Relaxed crystal structures

Ca2ScVO6 (P21/c), relaxed in r2SCAN:
{"group": "P2_1/c", "cell": {"a": 5.381, "b": 5.514, "c": 9.352, "beta": 124.89}, "sites": [["Ca", "4e", 0.2607, 0.0487, 0.7495], ["Sc", "2a", 0, 0, 0], ["V", "2d", 0.5, 0, 0.5], ["O", "4e", 0.1796, 0.024, 0.2638], ["O", "4e", 0.2627, 0.6943, 0.0427], ["O", "4e", 0.3545, 0.2199, 0.0462]]}

LaMg2TaO6 (P21), relaxed in r2SCAN:
{"group": "P2_1", "cell": {"a": 5.446, "b": 5.504, "c": 9.559, "beta": 124.6}, "sites": [["La", "2a", 0.2664, 0.045, 0.4984], ["Mg", "2a", 0.7707, 0.9777, 0.0021], ["Mg", "2a", 0.0214, 0.0043, 0.7672], ["Ta", "2a", 0.4852, 0.0026, 0.2297], ["O", "2a", 0.822, 0.9899, 0.4872], ["O", "2a", 0.1361, 0.0806, 0.0052], ["O", "2a", 0.239, 0.6659, 0.8091], ["O", "2a", 0.7434, 0.2999, 0.7063], ["O", "2a", 0.4037, 0.1831, 0.8165], ["O", "2a", 0.6517, 0.788, 0.7012]]}
